Relaxed structures from a DFT study of these cases:
- tetraisopropoxohafnium adsorbed on a full inhibitor layer of butanethiol (bound by BuSH → C4H9S* + ½ H2; 6.1 per nm²) on bare Cu(111)
- the reaction [C4H9S]* + Hf(OiPr)4 → OiPr* + [C4H9S]Hf(OiPr)3* (Hf(OiPr)4 = tetraisopropoxohafnium) at a full inhibitor layer of butanethiol (bound by BuSH → C4H9S* + ½ H2; 6.1 per nm²) on bare Cu(111)
- the reaction Hf(OiPr)4 → C12H27HfO4* + H* (by C-H scission; Hf(OiPr)4 = tetraisopropoxohafnium) at a full inhibitor layer of butanethiol (bound by BuSH → C4H9S* + ½ H2; 6.1 per nm²) on bare Cu(111)
- the reaction Hf(OiPr)4 → Hf(OiPr)3* + OiPr* (Hf(OiPr)4 = tetraisopropoxohafnium) at a full inhibitor layer of butanethiol (bound by BuSH → C4H9S* + ½ H2; 6.1 per nm²) on bare Cu(111)
- tetraisopropoxohafnium adsorbed on a full inhibitor layer of butanethiol (bound by BuSH → C4H9S* + ½ H2; 6.1 per nm²), less one molecule per cell, on bare Cu(111)
- the reaction Hf(OiPr)4 → C12H27HfO4* + H* (by C-H scission; Hf(OiPr)4 = tetraisopropoxohafnium) at a full inhibitor layer of butanethiol (bound by BuSH → C4H9S* + ½ H2; 6.1 per nm²), less one molecule per cell, on bare Cu(111)
- the reaction [C4H9S]* + Hf(OiPr)4 → OiPr* + [C4H9S]Hf(OiPr)3 (Hf(OiPr)4 = tetraisopropoxohafnium) at a full inhibitor layer of butanethiol (bound by BuSH → C4H9S* + ½ H2; 6.1 per nm²), less one molecule per cell, on bare Cu(111)

They can include metastable forms and reference structures, such as a clean host or a free molecule. Learned potentials proposed many of the starting structures, and made any amorphous part.

A slab (C32Cu108H72S8), relaxed in r2SCAN+rVV10 with the first 54 atoms held:
220
Lattice="13.0813 0 0 -6.5407 11.3288 0 0 0 27.5" pbc="T T F"
Cu 2.907 0 6
Cu 7.267 0 6
Cu 11.628 0 6
Cu 0.727 1.259 6
Cu 5.087 1.259 6
Cu 9.448 1.259 6
Cu -1.454 2.518 6
Cu 2.907 2.518 6
Cu 7.267 2.518 6
Cu 0.727 3.776 6
Cu 5.087 3.776 6
Cu 9.448 3.776 6
Cu -1.454 5.035 6
Cu 2.907 5.035 6
Cu 7.267 5.035 6
Cu -3.634 6.294 6
Cu 0.727 6.294 6
Cu 5.087 6.294 6
Cu -1.454 7.553 6
Cu 2.907 7.553 6
Cu 7.267 7.553 6
Cu -3.634 8.811 6
Cu 0.727 8.811 6
Cu 5.087 8.811 6
Cu -5.814 10.07 6
Cu -1.453 10.07 6
Cu 2.907 10.07 6
Cu 1.454 0 8.055
Cu 5.814 0 8.055
Cu 10.174 0 8.055
Cu -0.727 1.259 8.055
Cu 3.634 1.259 8.055
Cu 7.994 1.259 8.055
Cu 1.454 2.518 8.055
Cu 5.814 2.518 8.055
Cu 10.174 2.518 8.055
Cu -0.727 3.776 8.055
Cu 3.634 3.776 8.055
Cu 7.994 3.776 8.055
Cu -2.907 5.035 8.055
Cu 1.454 5.035 8.055
Cu 5.814 5.035 8.055
Cu -0.727 6.294 8.055
Cu 3.634 6.294 8.055
Cu 7.994 6.294 8.055
Cu -2.907 7.553 8.055
Cu 1.454 7.553 8.055
Cu 5.814 7.553 8.055
Cu -5.087 8.811 8.055
Cu -0.727 8.811 8.055
Cu 3.634 8.811 8.055
Cu -2.907 10.07 8.055
Cu 1.454 10.07 8.055
Cu 5.814 10.07 8.055
Cu 2.164 1.261 10.123
Cu 10.9 1.25 10.144
Cu 0.002 2.533 10.09
Cu 4.362 2.482 10.097
Cu 8.734 2.512 10.107
Cu 2.183 3.734 10.097
Cu 6.555 3.75 10.13
Cu 10.901 3.758 10.117
Cu 0 5.049 10.096
Cu 4.367 5.026 10.074
Cu 8.699 5.013 10.087
Cu -2.204 6.295 10.109
Cu 2.156 6.32 10.08
Cu 4.325 7.531 10.099
Cu 8.708 7.525 10.1
Cu -0.023 7.565 10.058
Cu -2.218 8.807 10.101
Cu 2.148 8.792 10.135
Cu 6.55 8.8 10.106
Cu -0.002 10.049 10.087
Cu -4.371 10.066 10.088
Cu 4.373 10.073 10.088
Cu -6.533 11.317 10.109
Cu -2.158 11.308 10.115
Cu 2.164 11.302 10.088
Cu 6.557 1.214 10.176
Cu 6.516 6.296 10.154
Cu 2.894 5.027 12.002
Cu 9.426 1.207 12.132
Cu 0.736 1.305 12.141
Cu 5.079 3.77 12.078
Cu -1.413 5.076 12.113
Cu 0.679 6.411 12.127
Cu -1.521 7.534 12.129
Cu 5.097 8.78 12.074
Cu 2.995 10.033 12.066
Cu -3.626 11.315 12.078
Cu 5.146 1.217 12.189
Cu -1.416 2.615 12.175
Cu 2.883 2.574 12.234
Cu 7.276 2.583 12.175
Cu 9.523 3.769 12.165
Cu 0.744 3.877 12.17
Cu 7.225 5.069 12.19
Cu 5.077 6.282 12.228
Cu 9.44 6.254 12.152
Cu 7.261 7.529 12.179
Cu 2.881 7.584 12.194
Cu -3.675 8.792 12.168
Cu -1.483 10.017 12.152
Cu -5.799 10.119 12.174
Cu 0.763 10.99 12.215
Cu 5.095 11.241 12.178
S 0.151 8.657 13.231
S 7.874 1.168 13.839
S 12.268 1.253 13.873
S 3.903 1.626 14.013
S 8.66 4.799 13.981
Cu 1.7 5.269 14.05
S 7.813 8.938 14.023
S 3.661 6.543 14.055
H -2.447 5.973 14.761
H 4.659 8.586 14.86
H -3.622 10.51 14.874
H 9.784 2.039 15.018
H 5.673 2.985 14.961
C -0.048 8.329 15.03
H -3.04 8.847 15.001
H 1.002 0.344 15.15
H 1.023 2.131 15.136
H 4.09 3.791 15.083
C 9.617 5.871 15.149
H 9.125 6.846 15.141
C 4.619 2.844 15.217
H 0.613 7.478 15.225
H -1.066 7.964 15.189
C -3.906 9.495 15.162
C 0.4 1.245 15.269
C 9.009 1.321 15.294
H 9.48 0.342 15.418
C 4.144 7.765 15.367
H 1.215 9.957 15.659
S 0.525 4.776 15.791
H 3.213 8.149 15.797
H -0.502 10.271 15.848
H 5.951 6.767 15.933
C 0.265 9.493 15.948
H 7.861 2.77 16.358
C 5.02 7.1 16.409
C 8.259 1.765 16.533
H 10.09 4.266 16.479
C 9.629 5.257 16.535
C -0.336 1.293 16.592
H -1.037 2.134 16.57
C 4.437 2.289 16.617
C -4.386 9.431 16.599
H 12.153 0.379 16.731
H 7.399 1.11 16.709
H 4.934 1.313 16.682
H -5.291 10.038 16.709
H 3.37 2.104 16.787
H 4.517 6.2 16.779
H -4.681 8.404 16.842
H 8.599 5.118 16.888
H 2.126 6.251 16.862
C 1.681 5.286 17.125
H -1.641 6.207 17.141
H 2.497 4.559 17.168
H 5.856 8.91 17.219
C 0.343 8.99 17.391
H -2.387 9.373 17.383
H -3.101 10.97 17.37
C -2.666 6.12 17.516
H -3.088 7.131 17.531
H 1.204 8.316 17.483
H 1.142 2.442 17.616
H 10.035 2.409 17.564
H 6.051 3.338 17.587
H 4.527 4.196 17.615
C 5.332 8.021 17.583
H -0.536 8.372 17.603
C -3.318 9.916 17.573
C 4.973 3.202 17.715
H 1.391 0.71 17.752
C 0.622 1.49 17.762
C 9.167 1.774 17.761
H 9.571 0.767 17.922
H 4.393 8.374 18.027
H 7.103 6.942 18.22
H 1.357 10.689 18.273
H -0.403 10.787 18.345
H 0.207 6.129 18.44
C 0.449 10.103 18.42
C 1.014 5.39 18.485
C 6.167 7.317 18.645
H 0.54 4.434 18.739
H 8.091 3.28 18.886
H -2.227 4.542 18.933
C -2.661 5.546 18.925
C 8.457 2.259 19.017
C -3.729 9.736 19.029
C -0.1 1.487 19.103
H -0.855 2.278 19.138
C 4.673 2.644 19.099
H 5.627 6.459 19.056
H 5.1 1.644 19.22
H -4.663 10.262 19.242
H 12.468 0.536 19.272
H 7.597 1.628 19.253
H 3.594 2.559 19.258
H 9.405 5.473 19.325
H 2.482 6.732 19.302
H -3.888 8.679 19.261
H 0.47 9.706 19.437
H 6.42 7.984 19.472
H 2.809 5.039 19.618
C 2.004 5.783 19.576
H -2.076 6.164 19.609
H -2.966 10.118 19.71
H 0.591 1.648 19.934
H 9.126 2.255 19.88
H 5.081 3.277 19.89
C 1.347 5.913 20.943
H 0.565 6.677 20.928
H 0.879 4.971 21.241
H 2.068 6.188 21.715

A slab (C31Cu108H70OS7), relaxed in r2SCAN+rVV10 with the first 54 atoms held:
217
Lattice="13.0813 0 0 -6.5407 11.3288 0 0 0 32.5" pbc="T T F"
Cu 2.907 0 6
Cu 7.267 0 6
Cu 11.628 0 6
Cu 0.727 1.259 6
Cu 5.087 1.259 6
Cu 9.448 1.259 6
Cu -1.454 2.518 6
Cu 2.907 2.518 6
Cu 7.267 2.518 6
Cu 0.727 3.776 6
Cu 5.087 3.776 6
Cu 9.448 3.776 6
Cu -1.454 5.035 6
Cu 2.907 5.035 6
Cu 7.267 5.035 6
Cu -3.634 6.294 6
Cu 0.727 6.294 6
Cu 5.087 6.294 6
Cu -1.454 7.553 6
Cu 2.907 7.553 6
Cu 7.267 7.553 6
Cu -3.634 8.811 6
Cu 0.727 8.811 6
Cu 5.087 8.811 6
Cu -5.814 10.07 6
Cu -1.453 10.07 6
Cu 2.907 10.07 6
Cu 1.454 0 8.056
Cu 5.814 0 8.056
Cu 10.174 0 8.056
Cu -0.727 1.259 8.056
Cu 3.634 1.259 8.056
Cu 7.994 1.259 8.056
Cu 1.454 2.518 8.056
Cu 5.814 2.518 8.056
Cu 10.174 2.518 8.056
Cu -0.727 3.776 8.056
Cu 3.634 3.776 8.056
Cu 7.994 3.776 8.056
Cu -2.907 5.035 8.056
Cu 1.454 5.035 8.056
Cu 5.814 5.035 8.056
Cu -0.727 6.294 8.056
Cu 3.634 6.294 8.056
Cu 7.994 6.294 8.056
Cu -2.907 7.553 8.056
Cu 1.454 7.553 8.056
Cu 5.814 7.553 8.056
Cu -5.087 8.811 8.056
Cu -0.727 8.811 8.056
Cu 3.634 8.811 8.056
Cu -2.907 10.07 8.056
Cu 1.454 10.07 8.056
Cu 5.814 10.07 8.056
Cu 10.895 1.245 10.148
Cu -0.011 2.511 10.073
Cu 4.36 2.479 10.088
Cu 8.733 2.521 10.118
Cu 2.189 3.73 10.104
Cu 6.553 3.75 10.134
Cu 10.9 3.768 10.121
Cu 4.347 4.998 10.068
Cu 8.713 5.02 10.087
Cu 0.009 5.058 10.106
Cu -2.19 6.322 10.114
Cu 2.152 6.28 10.084
Cu 6.531 6.279 10.093
Cu 0.021 7.547 10.133
Cu 4.353 7.546 10.053
Cu 8.702 7.545 10.129
Cu -2.189 8.804 10.102
Cu 2.146 8.825 10.056
Cu 6.521 8.792 10.105
Cu 4.363 10.045 10.144
Cu -4.37 10.059 10.084
Cu -0.009 10.051 10.079
Cu -2.191 11.32 10.145
Cu 2.165 11.325 10.089
Cu 6.532 11.324 10.085
Cu 2.168 1.24 10.161
Cu 6.547 1.228 10.169
Cu 2.872 7.594 11.97
Cu 0.696 1.264 12.148
Cu 0.732 3.784 12.069
Cu 5.068 3.771 12.1
Cu 2.901 5.016 12.096
Cu -1.41 5.095 12.091
Cu 5.017 6.229 12.055
Cu -3.619 6.287 12.146
Cu 2.912 10.023 12.087
Cu 7.213 10.043 12.07
Cu -1.472 10.07 12.13
Cu 9.438 1.222 12.155
Cu 5.11 1.26 12.197
Cu 2.881 2.538 12.23
Cu -1.445 2.609 12.176
Cu 7.282 2.569 12.183
Cu 9.509 3.814 12.182
Cu 7.221 5.079 12.165
Cu 7.215 7.543 12.151
Cu -1.398 7.571 12.165
Cu 5.048 8.73 12.243
Cu -3.643 8.761 12.166
Cu 0.736 11.146 12.188
Cu 5.069 11.218 12.187
Cu -3.672 11.294 12.187
Cu 0.764 6.295 12.267
S 0.242 9.106 13.296
S 8.022 1.336 13.946
S 12.249 1.267 13.9
S 8.573 4.992 13.997
S -4.233 9.967 13.985
S 4.09 1.983 14.087
O 1.696 6.044 14.122
Cu 3.504 6.643 14.085
S 5.476 7.559 14.26
H -0.953 5.662 14.448
H -0.122 4.126 14.73
H 4.438 4.288 14.749
H -2.963 6.731 14.714
H 5.962 3.385 14.751
H -2.064 10.565 14.818
H 9.805 2.567 15.013
C 4.908 3.341 15.04
H 8.431 7.202 14.962
H 2.226 8.35 15.047
H 1.106 2.127 15.063
C -0.302 5.122 15.147
C 9.147 6.385 15.081
C 0.364 9.409 15.114
H 6.186 9.673 15.101
C 0.345 1.387 15.324
C -2.892 10.008 15.255
H 2.39 10.077 15.283
H 0.02 10.429 15.298
H 0.838 0.414 15.38
C 9.14 1.773 15.356
C 0.998 5.873 15.353
H -2.583 8.972 15.414
H 9.745 0.882 15.547
C 5.474 8.941 15.492
H 4.483 9.398 15.503
H -0.319 8.712 15.605
C 1.798 9.206 15.586
H 0.748 6.866 15.749
H 2.179 4.19 15.945
H -0.836 5.016 16.097
H 2.884 0.359 16.33
H 7.814 3.121 16.343
C 1.893 5.165 16.349
H -0.929 2.678 16.471
C 4.753 3.106 16.532
H 2.804 5.748 16.523
C 9.24 5.914 16.519
C -3.345 10.661 16.544
C -0.39 1.735 16.603
C 8.351 2.196 16.576
H 9.837 4.997 16.559
H 11.929 0.973 16.803
H 7.592 1.44 16.811
H 5.289 2.195 16.822
H 3.698 2.928 16.768
H 6.889 7.97 16.771
H 4.852 5.217 16.932
H 8.239 5.651 16.882
C 5.9 8.437 16.857
H -4.22 10.135 16.948
H -2.201 7.183 17.081
C 1.934 8.959 17.089
H 6.346 4.372 17.23
H 5.218 7.65 17.199
H -1.374 11.226 17.151
C 5.262 4.291 17.349
H 1.392 5.02 17.311
H -3.778 7.901 17.35
H 2.948 8.593 17.287
C -3.217 6.962 17.433
H 1.26 8.144 17.381
H 6.574 10.373 17.478
H 1.333 2.579 17.582
H 10.001 3.172 17.559
C -2.226 10.685 17.58
H 2.357 10.985 17.703
C 0.548 1.846 17.801
C 9.25 2.41 17.791
H -1.876 9.664 17.773
H 0.651 10.559 17.815
C 5.957 9.564 17.882
H 1.063 0.893 17.957
H 9.818 1.495 17.993
H 4.954 9.985 18.02
C 1.665 10.18 17.955
H 3.58 1.052 18.711
C 4.901 4.176 18.822
C 3.893 0.019 18.884
H -0.69 3.21 18.948
H 7.93 3.75 18.87
C -3.175 6.514 18.888
C 8.469 2.813 19.032
H 3.815 4.161 18.954
H -2.611 5.583 18.994
H 1.79 9.951 19.016
C -0.192 2.244 19.071
H 7.539 8.727 19.103
C 6.521 9.111 19.222
H 12.118 1.509 19.318
H 7.731 2.049 19.292
H 5.298 3.253 19.254
H 8.898 6.329 19.267
H -3.49 10.817 19.337
H 5.298 5.012 19.403
H -2.709 7.265 19.528
H 4.709 0.033 19.61
H 5.916 8.31 19.654
H 0.484 2.321 19.925
H 9.127 2.953 19.893
H 6.556 9.931 19.942

A molecule (C13H30HfO3S), relaxed in r2SCAN+rVV10:
48
C13H30HfO3S
C -1.024 1.412 -4.085
C 0.286 1.15 -3.355
C 0.409 -0.298 -2.904
C 1.744 -0.652 -2.265
S 2.151 0.264 -0.718
H -1.094 0.809 -4.994
H -1.878 1.158 -3.454
H -1.122 2.46 -4.372
H 0.372 1.802 -2.481
H 1.133 1.396 -4.005
H -0.412 -0.537 -2.216
H 0.27 -0.959 -3.77
H 2.559 -0.424 -2.956
H 1.789 -1.718 -2.041
Hf 0.197 -0.216 0.681
C -0.88 3.305 1.048
C -1.865 2.281 0.508
C -2.477 2.718 -0.811
O -1.218 1.038 0.337
H -0.454 2.965 1.993
H -1.366 4.268 1.215
H -0.066 3.447 0.332
H -2.671 2.137 1.242
H -3.156 1.953 -1.189
H -1.691 2.879 -1.551
H -3.035 3.648 -0.688
C 2.864 -0.284 3.688
C 1.38 0.033 3.757
C 1.105 1.389 4.382
O 0.84 0.001 2.455
H 3.376 0.47 3.087
H 3.025 -1.257 3.224
H 3.303 -0.295 4.686
H 0.873 -0.743 4.347
H 1.482 1.425 5.406
H 1.599 2.172 3.803
H 0.034 1.593 4.4
C 0.195 -4.271 0.61
C -0.855 -3.302 0.093
C -1.174 -3.528 -1.375
O -0.403 -1.981 0.274
H 0.411 -4.075 1.661
H 1.119 -4.156 0.04
H -0.147 -5.303 0.512
H -1.776 -3.424 0.68
H -1.912 -2.805 -1.722
H -1.57 -4.533 -1.534
H -0.269 -3.413 -1.975
